Relaxed structures from a DFT study of Cl on O's site in In2O3 (Ia-3)

They can include metastable forms and reference structures, such as a clean host or a free molecule. Learned potentials proposed many of the starting structures, and made any amorphous part.

A periodic cell (ClIn64O95, charge +1), relaxed in HSE06:
160
Lattice="-10.1395 0 10.1395 -10.1395 0 -10.1395 0 -10.1395 -10.1395" pbc="T T T"
In -10.482 -10.132 -17.746
O -8.947 -9.026 -16.769
O -11.704 -8.95 -16.327
In -10.146 -7.604 -15.549
In -7.622 -9.798 -15.203
O -13.642 -8.939 -14.103
O -9.035 -8.579 -14.01
O -11.256 -6.631 -14.01
O -6.281 -9.045 -13.628
In -14.865 -10.136 -12.689
In -12.677 -7.597 -12.681
In -7.625 -7.616 -12.67
In -10.481 -5.065 -12.679
O -11.332 -9.017 -11.708
O -8.95 -6.187 -11.707
O -14.096 -8.57 -11.349
O -3.957 -8.594 -11.323
O -6.185 -6.659 -11.334
O -11.249 -3.504 -11.348
O -8.586 -8.943 -11.235
O -11.705 -6.265 -11.243
In -10.154 -7.599 -10.468
In -12.659 -9.813 -10.182
In -7.563 -5.431 -10.187
In -2.542 -9.799 -10.127
In -12.651 -4.745 -10.116
In -15.247 -7.612 -9.832
In -5.065 -7.612 -9.788
In -10.14 -2.482 -9.836
O -8.436 -3.786 -9.126
O -6.637 -8.952 -9.018
O -16.796 -8.933 -9.024
O -8.989 -6.613 -8.961
O -13.67 -6.32 -9.002
O -3.503 -6.262 -9.033
O -11.706 -1.179 -9.016
O -11.297 -8.571 -8.928
O -1.118 -8.565 -8.947
O -14.052 -3.539 -8.922
O -14.083 -9.128 -8.65
O -3.876 -9.019 -8.564
O -16.414 -6.187 -8.579
O -6.265 -6.185 -8.57
O -11.229 -3.901 -8.616
O -8.937 -1.095 -8.585
In -9.499 -4.912 -7.738
In -10.48 -10.135 -7.614
In -12.886 -7.811 -7.611
In -17.759 -7.6 -7.606
In -7.594 -7.613 -7.6
In -2.533 -7.6 -7.604
In -14.878 -5.091 -7.595
In -4.72 -5.064 -7.612
In -12.647 -2.547 -7.6
In -7.552 -2.472 -7.612
Cl -11.454 -5.941 -6.803
O -8.953 -9.018 -6.616
O -1.198 -6.186 -6.632
O -16.411 -3.961 -6.643
O -6.257 -3.951 -6.642
O -14.003 -1.128 -6.647
O -16.334 -8.581 -6.268
O -6.187 -8.576 -6.262
O -3.956 -6.628 -6.269
O -8.959 -3.449 -6.279
O -11.247 -1.581 -6.261
O -11.717 -8.901 -6.173
O -14.119 -6.66 -6.206
O -18.721 -6.266 -6.186
O -8.608 -6.25 -6.191
O -13.677 -3.879 -6.152
O -3.498 -3.865 -6.192
O -6.621 -1.19 -6.162
In -15.223 -2.519 -5.421
In -5.054 -2.542 -5.404
In -10.095 -7.665 -5.338
In -7.58 -9.81 -5.063
In -2.534 -5.408 -5.074
In -17.752 -4.73 -5.076
In -7.587 -4.72 -5.062
In -12.675 -0.344 -5.074
In -12.898 -5.324 -4.836
In -15.254 -7.644 -4.695
In -5.065 -7.598 -4.731
In -10.133 -2.527 -4.726
O -6.64 -6.266 -3.961
O -1.566 -3.871 -3.963
O -13.652 -8.958 -3.945
O -11.308 -6.625 -3.927
O -16.795 -6.27 -3.947
O -11.721 -3.861 -3.919
O -16.322 -3.509 -3.889
O -6.182 -3.503 -3.87
O -14.094 -1.562 -3.881
O -3.951 -1.578 -3.863
O -8.572 -1.199 -3.949
O -9.008 -8.589 -3.842
O -6.262 -9.019 -3.506
O -3.877 -6.177 -3.508
O -8.958 -3.954 -3.525
O -19.081 -3.95 -3.507
O -11.33 -1.11 -3.505
O -14.083 -6.244 -3.401
In -17.737 -2.529 -2.554
In -12.668 -7.647 -2.516
In -7.593 -7.602 -2.525
In -15.593 -5.062 -2.516
In -10.482 -5.069 -2.532
In -5.407 -5.065 -2.533
In -12.666 -2.51 -2.517
In -7.604 -2.536 -2.529
In -2.535 -2.547 -2.528
In -9.795 -0.002 -2.528
In -4.73 -0.02 -2.52
O -11.328 -9.037 -1.56
O -8.948 -6.183 -1.576
O -14.011 -3.955 -1.584
O -16.4 -1.114 -1.576
O -6.263 -1.126 -1.555
O -3.869 -3.972 -1.54
O -6.194 -6.625 -1.205
O -11.25 -3.506 -1.189
O -19.15 -1.554 -1.213
O -9.024 -1.568 -1.193
O -8.572 -8.937 -1.116
O -11.707 -6.27 -1.137
O -16.763 -3.87 -1.139
O -6.635 -3.877 -1.113
O -13.646 -1.193 -1.126
O -3.5 -1.21 -1.102
In -15.203 -2.532 -0.355
In -10.139 -7.604 -0.341
In -5.056 -2.553 -0.329
In -7.615 -5.405 0.001
In -12.675 -4.726 -0.008
In -17.736 -0.33 -0.015
In -7.599 -0.35 0.001
In -10.138 -2.536 0.347
O -8.58 -3.871 1.115
O -11.701 -1.191 1.107
O -9.033 -6.626 1.191
O -14.097 -3.496 1.185
O -6.172 -1.581 1.197
O -16.306 -1.543 1.179
O -11.342 -3.951 1.568
O -8.939 -1.106 1.569
In -9.806 -5.067 2.536
In -12.677 -2.523 2.529
In -7.607 -2.541 2.53
In -15.589 -0.016 2.546
In -5.404 -0.008 2.53
O -14.01 -1.096 3.513
O -9.031 -3.501 3.871
O -11.254 -1.537 3.872
O -6.633 -1.194 3.945
In -12.674 -0.352 5.087
In -10.142 -2.533 5.407
O -8.572 -1.193 6.174
O -11.331 -1.115 6.637
In -9.794 -0.012 7.613

A periodic cell (ClIn64O95, charge +1), relaxed in DD-r2SCAN (23.2% exact exchange):
160
Lattice="-10.079 0 10.079 -10.079 0 -10.079 0 -10.079 -10.079" pbc="T T T"
In -10.42 -10.072 -17.638
O -8.892 -8.976 -16.668
O -11.635 -8.894 -16.226
In -10.086 -7.559 -15.455
In -7.577 -9.741 -15.11
O -13.56 -8.884 -14.021
O -8.984 -8.528 -13.923
O -11.186 -6.591 -13.924
O -6.247 -8.996 -13.544
In -14.776 -10.075 -12.612
In -12.601 -7.551 -12.604
In -7.58 -7.571 -12.592
In -10.418 -5.035 -12.602
O -11.266 -8.965 -11.637
O -8.895 -6.147 -11.636
O -14.014 -8.518 -11.283
O -3.938 -8.544 -11.256
O -6.147 -6.62 -11.267
O -11.179 -3.483 -11.28
O -8.536 -8.888 -11.163
O -11.636 -6.23 -11.172
In -10.094 -7.554 -10.403
In -12.585 -9.754 -10.12
In -2.527 -9.742 -10.065
In -7.519 -5.397 -10.125
In -12.575 -4.719 -10.053
In -15.155 -7.567 -9.773
In -10.079 -2.467 -9.777
In -5.035 -7.567 -9.729
O -8.386 -3.76 -9.074
O -16.698 -8.878 -8.971
O -6.598 -8.896 -8.965
O -3.483 -6.226 -8.981
O -11.637 -1.175 -8.963
O -11.23 -8.517 -8.869
O -1.109 -8.514 -8.89
O -8.94 -6.573 -8.905
O -13.587 -6.284 -8.948
O -13.971 -3.517 -8.865
O -13.999 -9.077 -8.599
O -11.162 -3.879 -8.564
O -3.852 -8.968 -8.511
O -16.318 -6.148 -8.526
O -6.232 -6.144 -8.517
O -8.882 -1.085 -8.532
In -9.443 -4.882 -7.691
In -10.417 -10.073 -7.566
In -12.812 -7.766 -7.561
In -17.653 -7.555 -7.559
In -7.55 -7.568 -7.554
In -2.519 -7.554 -7.557
In -4.693 -5.034 -7.566
In -12.571 -2.532 -7.553
In -7.508 -2.456 -7.565
In -14.79 -5.06 -7.548
Cl -11.388 -5.903 -6.759
O -8.898 -8.966 -6.575
O -1.193 -6.146 -6.592
O -16.316 -3.94 -6.602
O -6.223 -3.929 -6.602
O -13.918 -1.117 -6.607
O -16.233 -8.529 -6.23
O -6.148 -8.524 -6.226
O -14.039 -6.619 -6.167
O -3.936 -6.588 -6.233
O -3.477 -3.84 -6.152
O -8.909 -3.427 -6.241
O -11.177 -1.571 -6.224
O -11.648 -8.847 -6.13
O -18.61 -6.23 -6.145
O -8.556 -6.214 -6.15
O -13.595 -3.852 -6.112
O -6.582 -1.185 -6.121
In -15.133 -2.502 -5.387
In -5.025 -2.526 -5.37
In -10.036 -7.617 -5.304
In -7.536 -9.75 -5.032
In -2.519 -5.375 -5.043
In -17.646 -4.702 -5.044
In -7.542 -4.692 -5.031
In -12.6 -0.341 -5.043
In -12.825 -5.29 -4.803
In -15.164 -7.599 -4.663
In -5.035 -7.552 -4.703
In -10.072 -2.513 -4.696
O -13.571 -8.904 -3.923
O -11.241 -6.585 -3.898
O -16.697 -6.235 -3.924
O -6.6 -6.231 -3.939
O -11.65 -3.835 -3.899
O -1.558 -3.846 -3.941
O -16.221 -3.489 -3.863
O -14.012 -1.553 -3.855
O -8.521 -1.195 -3.926
O -8.958 -8.537 -3.816
O -6.143 -3.482 -3.844
O -3.931 -1.57 -3.836
O -6.227 -8.968 -3.484
O -3.851 -6.137 -3.486
O -18.965 -3.929 -3.484
O -8.902 -3.934 -3.501
O -11.265 -1.1 -3.483
O -14 -6.209 -3.374
In -12.593 -7.603 -2.499
In -7.547 -7.556 -2.509
In -15.501 -5.032 -2.499
In -10.419 -5.04 -2.515
In -5.373 -5.035 -2.516
In -17.631 -2.513 -2.538
In -12.59 -2.494 -2.5
In -7.559 -2.522 -2.512
In -2.52 -2.533 -2.51
In -9.737 -0.002 -2.511
In -4.703 -0.021 -2.504
O -8.893 -6.144 -1.565
O -13.924 -3.934 -1.575
O -16.304 -1.104 -1.566
O -11.263 -8.987 -1.548
O -3.843 -3.952 -1.529
O -6.228 -1.118 -1.544
O -6.154 -6.585 -1.198
O -11.18 -3.484 -1.183
O -8.974 -1.56 -1.186
O -19.037 -1.545 -1.207
O -8.521 -8.882 -1.105
O -11.637 -6.235 -1.126
O -6.595 -3.852 -1.102
O -16.663 -3.844 -1.129
O -13.565 -1.188 -1.115
O -3.479 -1.206 -1.091
In -15.113 -2.516 -0.352
In -10.078 -7.559 -0.337
In -5.026 -2.539 -0.324
In -7.57 -5.373 0.002
In -12.6 -4.699 -0.007
In -17.63 -0.328 -0.014
In -7.554 -0.347 0.002
In -10.078 -2.521 0.346
O -8.529 -3.845 1.106
O -11.632 -1.184 1.1
O -8.982 -6.587 1.187
O -14.015 -3.475 1.181
O -6.133 -1.572 1.194
O -16.206 -1.534 1.175
O -11.277 -3.929 1.56
O -8.884 -1.096 1.562
In -9.748 -5.036 2.522
In -12.602 -2.507 2.514
In -7.562 -2.525 2.517
In -15.496 -0.015 2.532
In -5.372 -0.007 2.517
O -13.925 -1.085 3.492
O -8.98 -3.48 3.848
O -11.184 -1.529 3.849
O -6.595 -1.188 3.925
In -12.598 -0.35 5.058
In -10.082 -2.519 5.376
O -8.521 -1.187 6.135
O -11.266 -1.107 6.601
In -9.736 -0.012 7.569

A periodic cell (ClIn64O95, charge +1), relaxed in r2SCAN:
160
Lattice="-10.1569 0 10.1569 -10.1569 0 -10.1569 0 -10.1569 -10.1569" pbc="T T T"
In -10.501 -10.149 -17.775
O -8.963 -9.043 -16.798
O -11.727 -8.964 -16.353
In -10.164 -7.617 -15.575
In -7.636 -9.815 -15.227
O -13.664 -8.954 -14.128
O -9.053 -8.593 -14.032
O -11.274 -6.643 -14.033
O -6.295 -9.064 -13.647
In -14.889 -10.153 -12.71
In -12.699 -7.609 -12.702
In -7.639 -7.63 -12.689
In -10.499 -5.074 -12.7
O -11.352 -9.032 -11.729
O -8.966 -6.196 -11.727
O -14.121 -8.582 -11.369
O -6.195 -6.673 -11.354
O -11.267 -3.509 -11.366
O -8.601 -8.958 -11.25
O -3.966 -8.609 -11.341
O -11.727 -6.277 -11.261
In -10.172 -7.612 -10.484
In -12.681 -9.829 -10.199
In -7.577 -5.439 -10.204
In -2.547 -9.817 -10.142
In -12.672 -4.755 -10.13
In -10.157 -2.485 -9.853
In -15.273 -7.626 -9.847
In -5.074 -7.625 -9.804
O -8.449 -3.788 -9.146
O -6.65 -8.966 -9.033
O -16.828 -8.948 -9.038
O -1.12 -8.578 -8.959
O -9.007 -6.625 -8.974
O -13.691 -6.332 -9.014
O -3.508 -6.273 -9.048
O -11.728 -1.182 -9.031
O -11.319 -8.58 -8.939
O -14.077 -3.544 -8.935
O -14.109 -9.148 -8.667
O -3.883 -9.036 -8.575
O -16.444 -6.197 -8.591
O -6.278 -6.193 -8.582
O -11.246 -3.907 -8.629
O -8.952 -1.094 -8.597
In -9.515 -4.919 -7.75
In -10.499 -10.151 -7.625
In -12.912 -7.826 -7.618
In -17.79 -7.613 -7.617
In -7.608 -7.625 -7.611
In -2.538 -7.612 -7.615
In -14.904 -5.099 -7.607
In -4.728 -5.072 -7.624
In -12.668 -2.553 -7.611
In -7.566 -2.475 -7.624
Cl -11.475 -5.949 -6.813
O -16.441 -3.969 -6.655
O -6.269 -3.958 -6.655
O -14.027 -1.128 -6.659
O -8.969 -9.033 -6.627
O -1.201 -6.195 -6.644
O -16.362 -8.593 -6.277
O -6.197 -8.589 -6.273
O -3.965 -6.64 -6.28
O -8.976 -3.452 -6.288
O -11.265 -1.583 -6.271
O -11.739 -8.918 -6.179
O -14.148 -6.671 -6.212
O -18.753 -6.277 -6.194
O -8.621 -6.26 -6.199
O -13.699 -3.884 -6.162
O -3.502 -3.871 -6.201
O -6.635 -1.193 -6.169
In -15.249 -2.522 -5.43
In -5.063 -2.546 -5.413
In -10.114 -7.675 -5.346
In -7.594 -9.825 -5.071
In -2.539 -5.417 -5.082
In -17.783 -4.738 -5.083
In -7.6 -4.727 -5.07
In -12.697 -0.344 -5.082
In -12.926 -5.334 -4.84
In -15.282 -7.659 -4.699
In -5.074 -7.611 -4.738
In -10.151 -2.532 -4.732
O -13.675 -8.975 -3.951
O -16.827 -6.282 -3.953
O -6.652 -6.278 -3.967
O -1.571 -3.877 -3.97
O -8.586 -1.203 -3.955
O -11.33 -6.638 -3.93
O -11.741 -3.866 -3.928
O -16.348 -3.515 -3.895
O -6.192 -3.508 -3.875
O -14.119 -1.567 -3.886
O -3.959 -1.584 -3.867
O -9.025 -8.602 -3.846
O -6.274 -9.036 -3.509
O -3.883 -6.186 -3.512
O -19.113 -3.958 -3.51
O -8.972 -3.963 -3.527
O -11.351 -1.11 -3.508
O -14.11 -6.261 -3.398
In -17.767 -2.533 -2.558
In -12.689 -7.663 -2.519
In -7.606 -7.615 -2.528
In -15.621 -5.071 -2.519
In -10.5 -5.079 -2.535
In -5.416 -5.073 -2.536
In -2.539 -2.553 -2.53
In -12.688 -2.514 -2.52
In -7.618 -2.542 -2.531
In -9.812 -0.002 -2.53
In -4.739 -0.022 -2.523
O -11.348 -9.057 -1.56
O -8.963 -6.193 -1.578
O -14.034 -3.963 -1.588
O -16.428 -1.114 -1.58
O -6.275 -1.129 -1.557
O -3.874 -3.982 -1.542
O -6.204 -6.637 -1.206
O -11.268 -3.511 -1.191
O -19.182 -1.558 -1.215
O -9.041 -1.573 -1.194
O -8.586 -8.952 -1.115
O -11.729 -6.282 -1.136
O -16.793 -3.875 -1.139
O -6.648 -3.883 -1.112
O -13.668 -1.196 -1.125
O -3.505 -1.214 -1.101
In -15.229 -2.536 -0.356
In -10.156 -7.617 -0.34
In -5.065 -2.558 -0.327
In -7.629 -5.415 0.002
In -12.697 -4.735 -0.007
In -7.612 -0.351 0.002
In -17.766 -0.331 -0.014
In -10.156 -2.54 0.35
O -8.594 -3.876 1.117
O -11.723 -1.192 1.109
O -9.05 -6.639 1.195
O -14.122 -3.501 1.188
O -6.182 -1.585 1.202
O -16.332 -1.547 1.183
O -11.363 -3.958 1.573
O -8.954 -1.106 1.575
In -9.823 -5.075 2.541
In -12.7 -2.526 2.534
In -7.621 -2.544 2.536
In -5.414 -0.007 2.536
In -15.617 -0.015 2.553
O -14.034 -1.095 3.518
O -9.048 -3.505 3.879
O -11.272 -1.542 3.879
O -6.647 -1.196 3.954
In -12.695 -0.354 5.097
In -10.16 -2.538 5.418
O -8.586 -1.195 6.184
O -11.352 -1.117 6.653
In -9.81 -0.012 7.627
